Relaxed point defects in CaNaSiTe3 (C2/m)

Each is one defect in a periodic cell, named by the atoms that it adds and removes. Nearby atoms may have rearranged, and its site needn't be the most stable one. Unless it was free, the lattice is the bulk crystal's, which may come from another functional.

Te in place of one Si atom (Ca8Na8Si7Te25, charge -2), relaxed in r2SCAN:
48
Lattice="6.2416 -6.4851 -8.0713 6.2416 6.4851 -8.0713 8.8066 -6.4851 8.1219" pbc="T T T"
Te 11.748 -0.744 -14.689
Na 11.561 -2.449 -12.053
Te 12.403 0.021 -10.131
Te 8.877 -2.11 -10.022
Te 8.827 2.094 -10.036
Te 12.534 -4.444 -9.919
Si 10.018 0.013 -9.28
Ca 17.366 -4.133 -8.145
Ca 13.734 -2.082 -8.142
Ca 6.361 -2.226 -7.959
Ca 6.339 2.348 -7.968
Ca 9.939 -4.303 -7.903
Si 13.751 -6.495 -6.879
Si 10.04 0.024 -6.935
Te 14.778 -4.284 -6.167
Te 11.332 -1.995 -6.164
Te 11.388 2.025 -6.195
Te 11.369 -6.545 -6.083
Te 7.605 -4.218 -6.067
Te 7.648 0.043 -6.146
Te 7.982 4.153 -6.052
Te 17.974 -6.084 -5.962
Na 5.107 -4.494 -4.374
Na 8.774 -2.246 -4.164
Na 12.422 -4.3 -4.068
Na 12.534 -8.705 -3.988
Na 16.345 -2.237 -4.022
Na 8.83 2.093 -4.036
Te 13.819 -2.151 -2.058
Te 10.04 -8.367 -1.992
Te 6.356 -2.069 -2.006
Te 9.928 0.007 -1.985
Te 13.751 -6.456 -1.901
Te 10.194 -4.253 -1.847
Te 2.253 -0.013 -1.766
Te 13.817 -10.927 -1.746
Si 11.356 -6.373 -1.135
Si 7.549 -0.029 -1.148
Si 14.875 -0.133 -0.986
Ca 7.581 -4.308 -0.098
Ca 3.886 -2.221 -0.043
Ca 11.425 -1.986 0.163
Si 11.313 -6.42 1.199
Te 12.479 -8.507 1.931
Te 8.66 -2.138 1.926
Te 8.904 -6.436 1.953
Te 12.491 -4.345 2.006
Na 10.02 -4.274 4.146

Te in place of one Si atom (Ca8Na8Si7Te25, charge -4), loosely relaxed in r2SCAN:
48
Lattice="6.2416 -6.4851 -8.0713 6.2416 6.4851 -8.0713 8.8066 -6.4851 8.1219" pbc="T T T"
Na 11.295 -1.846 -12.536
Te 12.416 0.002 -10.132
Te 12.534 -4.422 -10.036
Te 8.897 -2.134 -9.919
Te 8.893 2.131 -9.925
Si 10.04 0.001 -9.242
Ca 13.787 -2.143 -8.216
Ca 6.376 -2.33 -7.976
Ca 6.375 2.331 -7.981
Ca 9.983 -4.335 -7.938
Ca 17.654 -4.525 -7.781
Te 19.93 -6.481 -7.062
Si 13.693 -6.486 -6.899
Si 10.072 0.002 -6.907
Te 14.758 -4.289 -6.222
Te 11.399 -2.013 -6.184
Te 11.397 2.018 -6.185
Te 7.679 0.001 -6.138
Te 11.336 -6.489 -6.013
Te 7.722 -4.22 -6.009
Te 7.712 4.221 -6.011
Te 17.576 -6.486 -5.157
Na 5.073 -4.648 -4.476
Na 8.799 -2.226 -4.098
Na 8.801 2.235 -4.101
Na 12.537 -8.724 -3.994
Na 12.517 -4.24 -4
Na 16.382 -2.352 -4.007
Te 13.91 -10.8 -2.089
Te 13.912 -2.167 -2.094
Te 6.287 -2.068 -1.966
Te 2.432 0.003 -1.98
Te 13.806 -6.484 -1.893
Te 9.922 -0.001 -1.884
Te 10.231 -8.616 -1.806
Te 10.228 -4.357 -1.803
Si 7.488 -0.004 -1.164
Si 11.414 -6.485 -1.119
Ca 7.543 -4.346 -0.146
Ca 3.733 -2.151 0.13
Ca 11.411 -1.957 0.296
Si 11.374 -6.487 1.209
Te 8.517 -2.199 1.844
Te 8.956 -6.491 1.917
Te 12.578 -8.553 2.015
Te 12.579 -4.42 2.012
Na 10.135 -4.137 4.06
Si 8.758 -6.485 6.862

Te in place of one Si atom (Ca8Na8Si7Te25, charge -1, atomic moments summing to 0.6 μB), relaxed in r2SCAN:
48
Lattice="6.2416 -6.4851 -8.0713 6.2416 6.4851 -8.0713 8.8066 -6.4851 8.1219" pbc="T T T"
Te 12.056 -0.425 -14.592
Na 11.468 -2.43 -12.105
Te 12.399 0.009 -10.158
Te 12.539 -4.435 -9.954
Te 8.857 -2.121 -10.032
Te 8.818 2.07 -10.04
Si 10.02 -0.011 -9.294
Ca 17.375 -4.152 -8.141
Ca 6.292 -2.181 -8.057
Ca 13.731 -2.092 -8.136
Ca 9.964 -4.33 -7.978
Ca 6.355 2.208 -7.991
Si 13.739 -6.481 -6.883
Si 10.041 -0.015 -6.947
Te 14.809 -4.295 -6.172
Te 11.285 -2.06 -6.174
Te 11.379 1.983 -6.192
Te 11.357 -6.534 -6.085
Te 7.538 -4.207 -6.098
Te 7.653 -0.043 -6.125
Te 7.967 4.06 -6.076
Te 18.117 -6.111 -5.966
Na 5.005 -4.243 -4.19
Na 8.81 -2.276 -4.089
Na 12.494 -8.724 -4.018
Na 12.468 -4.274 -4.048
Na 16.281 -2.236 -4.014
Na 8.848 2.06 -4.011
Te 10.038 -8.386 -1.994
Te 6.362 -2.073 -1.998
Te 9.927 0.001 -1.967
Te 13.729 -6.455 -1.935
Te 10.18 -4.267 -1.86
Te 13.806 -2.14 -1.873
Te 13.824 -10.936 -1.787
Te 2.291 -0.028 -1.82
Si 7.541 -0.012 -1.153
Si 11.338 -6.388 -1.145
Si 14.939 -0.086 -0.99
Ca 7.573 -4.322 -0.09
Ca 3.899 -2.247 -0.043
Ca 11.309 -2.008 0.165
Si 11.309 -6.41 1.191
Te 12.464 -8.508 1.922
Te 8.643 -2.122 1.94
Te 8.905 -6.431 1.961
Te 12.507 -4.332 1.988
Na 10.035 -4.248 4.119

Te in place of one Si atom (Ca8Na8Si7Te25, charge -3, atomic moments summing to 0.6 μB), relaxed in r2SCAN:
48
Lattice="6.2416 -6.4851 -8.0713 6.2416 6.4851 -8.0713 8.8066 -6.4851 8.1219" pbc="T T T"
Te 11.465 -0.813 -14.457
Na 11.547 -2.511 -11.99
Te 12.416 0.024 -10.108
Te 8.887 -2.092 -10.049
Te 8.841 2.115 -10.033
Te 12.602 -4.437 -9.916
Si 10.019 0.028 -9.288
Ca 17.462 -4.182 -8.141
Ca 13.746 -2.081 -8.134
Ca 9.948 -4.329 -7.985
Ca 6.34 -2.229 -8.035
Ca 6.32 2.365 -7.979
Si 13.738 -6.496 -6.878
Si 10.031 0.028 -6.946
Te 7.564 -4.287 -6.19
Te 14.76 -4.277 -6.176
Te 11.298 -2.015 -6.189
Te 7.634 0.024 -6.167
Te 11.365 2.042 -6.214
Te 11.362 -6.507 -6.067
Te 7.913 4.19 -6.086
Te 17.738 -6.091 -5.839
Na 5.074 -4.617 -4.448
Na 8.71 -2.327 -4.244
Na 8.814 2.13 -4.089
Na 12.521 -4.199 -3.972
Na 16.344 -2.185 -3.983
Na 12.562 -8.739 -3.935
Te 10.059 -8.395 -1.963
Te 6.374 -2.079 -2.01
Te 13.906 -2.07 -1.979
Te 2.466 0.021 -1.974
Te 9.946 -0.001 -2.006
Te 13.756 -6.43 -1.901
Te 13.843 -10.915 -1.8
Te 10.195 -4.255 -1.846
Si 11.359 -6.379 -1.13
Si 7.576 -0.046 -1.149
Ca 7.572 -4.312 -0.096
Ca 3.844 -2.151 -0.057
Ca 11.455 -1.96 0.158
Si 11.317 -6.435 1.203
Te 12.51 -8.512 1.933
Te 8.898 -6.45 1.943
Te 8.615 -2.16 1.924
Te 12.465 -4.343 1.995
Na 10.008 -4.298 4.161
Si 8.854 -6.529 7.267

One interstitial Na atom (Ca18Na19Si18Te54, charge +1), relaxed in r2SCAN:
109
Lattice="2.4796 12.9702 -8.0839 -5.0445 -12.9702 -8.1093 -13.7657 6.4851 8.046" pbc="T T T"
Si -2.599 0.001 -15.03
Te -4.963 0.001 -14.194
Na -3.858 -2.295 -12.137
Na -3.855 2.297 -12.146
Te -6.396 6.482 -10.109
Te -6.251 -2.074 -10.033
Te -2.655 0.002 -10.048
Te -6.242 2.086 -10.032
Te -9.985 4.405 -10.05
Te -2.449 4.398 -10.016
Te -2.466 8.561 -10.023
Si -5.067 0.004 -9.275
Si -8.78 6.481 -9.298
Si -1.262 6.49 -9.262
Ca -12.556 4.318 -8.175
Ca -5.042 -8.609 -8.111
Ca -5.047 -4.326 -8.116
Ca -8.812 -2.154 -8.114
Ca -8.81 2.146 -8.121
Ca -1.289 2.168 -8.061
Ca -5.03 4.338 -8.114
Ca -5.03 8.64 -8.117
Ca -1.288 10.819 -8.096
Si -8.811 -6.478 -6.956
Si -12.578 -0.003 -6.97
Si -8.769 6.48 -6.96
Si -5.061 0.001 -6.937
Si -1.286 6.487 -6.928
Te -7.606 -8.563 -6.214
Te -7.603 -4.404 -6.203
Te -11.375 -2.075 -6.209
Te -3.858 -2.076 -6.186
Te -14.964 -0.015 -6.156
Te -11.392 2.09 -6.218
Te -3.857 2.077 -6.184
Te -15.12 4.425 -6.197
Te -7.598 4.396 -6.203
Te -0.068 4.416 -6.177
Te -11.184 6.485 -6.193
Te -15.122 8.551 -6.204
Te -7.591 8.557 -6.196
Te -0.084 8.568 -6.175
Te -3.846 10.891 -6.187
Te -11.192 -6.482 -6.137
Te -3.672 -6.469 -6.123
Te -7.443 0.004 -6.124
Te -3.668 6.487 -6.118
Na -10.041 -8.733 -4.093
Na -10.029 -4.232 -4.081
Na -2.513 -4.226 -4.054
Na -13.804 -2.262 -4.095
Na -6.289 -2.25 -4.065
Na -13.793 2.138 -4.087
Na -6.278 2.244 -4.055
Na -9.985 4.19 -4.087
Na -2.52 4.241 -4.053
Na -13.782 6.488 -4.117
Na -2.53 8.735 -4.056
Na -9.984 8.774 -4.087
Na -6.272 10.721 -4.065
Na -13.797 10.841 -4.091
Na -6.283 15.21 -4.066
Te -12.461 -4.412 -1.964
Te -16.25 -2.066 -1.978
Te -12.645 -0.02 -2.025
Te -5.127 -0.002 -2.005
Te -16.222 2.087 -1.97
Te -12.485 4.421 -1.986
Te -8.879 6.482 -2.035
Te -1.365 6.493 -2.001
Te -12.489 8.544 -1.987
Te -12.639 12.987 -2.026
Te -5.133 12.969 -2.006
Te -8.717 -2.08 -1.945
Te -1.179 -2.081 -1.898
Te -8.713 2.078 -1.933
Te -1.181 2.084 -1.901
Te -4.948 4.408 -1.933
Te -4.955 8.566 -1.932
Te -8.714 10.886 -1.943
Te -8.734 15.04 -1.947
Si -15.031 0 -1.217
Si -7.509 -0.007 -1.189
Si -11.243 6.483 -1.199
Si -3.749 6.489 -1.181
Si -7.514 12.97 -1.195
Ca -15.034 -4.315 -0.09
Ca -11.272 -2.162 -0.031
Ca -11.278 2.125 -0.037
Ca -3.769 2.152 -0.014
Ca -15.053 4.318 -0.017
Ca -7.507 4.331 -0.018
Ca -7.511 8.636 -0.021
Ca -11.283 10.832 -0.047
Ca -11.281 15.11 -0.025
Si -15.052 -0.002 1.116
Si -7.53 -0.003 1.145
Si -11.295 6.482 1.135
Te -13.862 -2.092 1.868
Te -13.837 2.067 1.873
Te -6.326 2.073 1.902
Te -10.097 4.4 1.867
Te -13.677 6.487 1.942
Te -10.099 8.565 1.863
Te -9.915 -0.006 1.962
Na -12.526 4.235 4.001
Na -12.524 8.74 4.004
Te -11.368 6.488 6.063
Si -13.749 6.488 6.875

Na in place of one Ca atom (Ca17Na19Si18Te54, charge -1), relaxed in r2SCAN:
108
Lattice="2.4796 12.9702 -8.0839 -5.0445 -12.9702 -8.1093 -13.7657 6.4851 8.046" pbc="T T T"
Si -2.559 0.003 -15.027
Te -4.952 -0.018 -14.216
Na -3.79 2.254 -12.187
Na -3.792 -2.263 -12.147
Te -2.647 -0.002 -10.088
Te -6.416 6.484 -10.094
Te -6.214 -2.103 -10.013
Te -6.232 2.068 -10.03
Te -9.996 4.4 -10.038
Te -2.475 4.399 -10.011
Te -2.476 8.559 -10.013
Si -5.031 -0.012 -9.273
Si -8.801 6.486 -9.286
Si -1.273 6.48 -9.264
Na -5.053 -8.654 -8.12
Ca -5.041 -4.42 -8.102
Ca -8.792 -2.171 -8.125
Ca -8.8 2.146 -8.127
Ca -1.283 2.146 -8.093
Ca -12.578 4.347 -8.133
Ca -5.042 4.325 -8.111
Ca -5.043 8.636 -8.112
Ca -1.272 10.823 -8.104
Si -8.818 -6.508 -6.954
Si -12.569 -0.003 -6.971
Si -8.822 6.485 -6.953
Si -5.048 -0.011 -6.94
Si -1.293 6.484 -6.93
Te -7.642 -8.564 -6.175
Te -11.218 -6.468 -6.155
Te -7.623 -4.412 -6.199
Te -11.367 -2.078 -6.215
Te -3.867 -2.102 -6.197
Te -14.951 -0.012 -6.158
Te -11.371 2.081 -6.225
Te -3.849 2.072 -6.186
Te -15.143 4.377 -6.239
Te -7.615 4.404 -6.205
Te -0.09 4.405 -6.182
Te -15.138 8.538 -6.208
Te -7.609 8.561 -6.202
Te -0.094 8.562 -6.177
Te -3.851 10.887 -6.197
Te -3.652 -6.475 -6.074
Te -7.436 0.001 -6.132
Te -11.203 6.497 -6.144
Te -3.68 6.481 -6.126
Na -10.045 -8.729 -4.093
Na -10.057 -4.246 -4.078
Na -2.506 -4.245 -4.062
Na -6.285 -2.257 -4.071
Na -13.806 -2.244 -4.078
Na -13.808 2.235 -4.09
Na -6.277 2.252 -4.059
Na -10.051 4.243 -4.086
Na -10.052 8.741 -4.085
Na -13.819 10.71 -4.114
Na -6.279 10.714 -4.066
Na -6.27 15.214 -4.072
Na -2.508 4.248 -4.029
Na -2.537 8.737 -4.043
Te -16.213 -2.076 -2.007
Te -12.633 0.013 -2.017
Te -5.133 0.005 -2.003
Te -1.212 2.042 -1.962
Te -16.231 2.071 -1.965
Te -12.481 4.409 -1.962
Te -8.893 6.485 -2.02
Te -1.391 6.51 -2.034
Te -12.48 8.564 -1.956
Te -12.653 12.955 -2.026
Te -5.123 12.964 -2.007
Te -12.496 -4.417 -1.947
Te -8.722 -2.084 -1.949
Te -1.184 -2.116 -1.912
Te -8.716 2.079 -1.946
Te -4.96 4.41 -1.932
Te -4.985 8.569 -1.919
Te -8.72 10.893 -1.944
Te -8.707 15.048 -1.945
Si -15.034 -0.025 -1.219
Si -7.515 -0.004 -1.196
Si -11.276 6.484 -1.208
Si -3.742 6.494 -1.186
Si -7.508 12.969 -1.196
Ca -15.11 -4.3 -0.052
Ca -11.298 -2.154 -0.04
Ca -11.283 2.154 -0.04
Ca -3.706 2.178 -0.016
Ca -15.055 4.317 -0.047
Ca -7.508 4.333 -0.024
Ca -7.529 8.638 -0.02
Ca -11.288 10.814 -0.035
Ca -11.286 15.109 -0.036
Si -15.069 0.005 1.123
Si -7.533 0.001 1.139
Si -11.296 6.482 1.126
Te -13.845 -2.076 1.868
Te -13.826 2.081 1.856
Te -6.316 2.068 1.885
Te -10.087 4.408 1.879
Te -13.678 6.485 1.941
Te -10.101 8.563 1.883
Te -9.916 -0.003 1.956
Na -12.532 4.237 4.003
Na -12.535 8.746 4.035
Te -11.381 6.475 6.066
Si -13.778 6.488 6.87

One Na vacancy (Ca18Na17Si18Te54, charge -1), relaxed in r2SCAN:
107
Lattice="2.4796 12.9702 -8.0839 -5.0445 -12.9702 -8.1093 -13.7657 6.4851 8.046" pbc="T T T"
Si -2.588 0.024 -15.018
Te -4.961 -0.005 -14.222
Na -3.788 -2.173 -12.144
Te -2.644 0.001 -10.082
Te -2.501 4.418 -10.078
Te -6.407 6.497 -10.102
Te -6.231 -2.069 -10.022
Te -6.259 2.075 -10.005
Te -9.986 4.406 -10.042
Te -2.466 8.574 -9.999
Si -5.02 0.027 -9.289
Si -8.789 6.488 -9.294
Si -1.297 6.455 -9.266
Ca -5.051 -8.654 -8.078
Ca -5.047 -4.323 -8.111
Ca -8.79 -2.146 -8.125
Ca -8.782 2.143 -8.117
Ca -1.316 2.165 -8.145
Ca -12.574 4.342 -8.147
Ca -5.029 4.314 -8.144
Ca -5.033 8.634 -8.113
Ca -1.255 10.834 -8.089
Si -8.788 -6.516 -6.95
Si -12.581 -0.001 -6.969
Si -5.052 0.002 -6.954
Si -8.81 6.483 -6.959
Si -1.291 6.491 -6.934
Te -15.137 4.411 -6.251
Te -15.114 8.557 -6.256
Te -7.617 -4.4 -6.211
Te -11.368 -2.074 -6.216
Te -3.856 -2.079 -6.179
Te -14.965 -0.006 -6.16
Te -11.384 2.083 -6.224
Te -3.849 2.082 -6.185
Te -7.6 4.414 -6.2
Te -0.1 4.398 -6.189
Te -11.196 6.488 -6.152
Te -7.611 8.568 -6.207
Te -0.087 8.564 -6.168
Te -3.852 10.891 -6.192
Te -7.582 -8.551 -6.143
Te -11.181 -6.498 -6.136
Te -3.678 -6.471 -6.12
Te -7.433 -0.005 -6.116
Te -3.677 6.484 -6.117
Na -9.958 -8.788 -4.059
Na -10.038 -4.238 -4.082
Na -13.808 -2.251 -4.094
Na -6.279 -2.254 -4.064
Na -6.276 2.246 -4.064
Na -13.825 2.268 -4.107
Na -10.045 4.244 -4.086
Na -2.526 4.244 -4.054
Na -10.049 8.737 -4.083
Na -13.903 10.672 -4.119
Na -6.279 10.714 -4.066
Na -6.279 15.22 -4.06
Na -2.53 -4.233 -4.048
Na -2.511 8.741 -4.045
Te -12.479 -4.404 -1.96
Te -16.249 -2.069 -1.978
Te -12.657 0.005 -2.034
Te -5.128 0.014 -1.995
Te -16.241 2.085 -1.974
Te -12.477 4.407 -1.957
Te -8.889 6.484 -2.012
Te -1.364 6.485 -1.99
Te -12.474 8.563 -1.966
Te -12.67 12.961 -2.031
Te -5.134 12.969 -2.005
Te -8.723 -2.07 -1.943
Te -1.186 -2.082 -1.936
Te -8.719 2.085 -1.936
Te -1.196 2.081 -1.923
Te -4.945 4.396 -1.917
Te -4.954 8.563 -1.927
Te -8.715 10.881 -1.938
Te -8.724 15.043 -1.946
Si -15.044 0.005 -1.22
Si -7.511 0.005 -1.19
Si -11.277 6.487 -1.206
Si -3.746 6.484 -1.172
Si -7.516 12.966 -1.194
Ca -15.072 -4.34 -0.063
Ca -15.073 4.358 -0.056
Ca -11.296 -2.151 -0.037
Ca -11.291 2.156 -0.036
Ca -3.727 2.161 0.04
Ca -7.51 4.335 -0.015
Ca -7.51 8.628 -0.013
Ca -11.3 10.821 -0.047
Ca -11.303 15.127 -0.042
Si -15.064 0.006 1.116
Si -7.531 0.001 1.144
Si -11.3 6.488 1.129
Te -13.869 -2.079 1.865
Te -13.858 2.087 1.863
Te -6.338 2.08 1.904
Te -10.092 4.41 1.882
Te -13.682 6.502 1.936
Te -10.093 8.566 1.876
Te -9.918 0 1.957
Na -12.531 4.244 3.997
Na -12.534 8.74 4.004
Te -11.376 6.479 6.046
Si -13.757 6.486 6.886
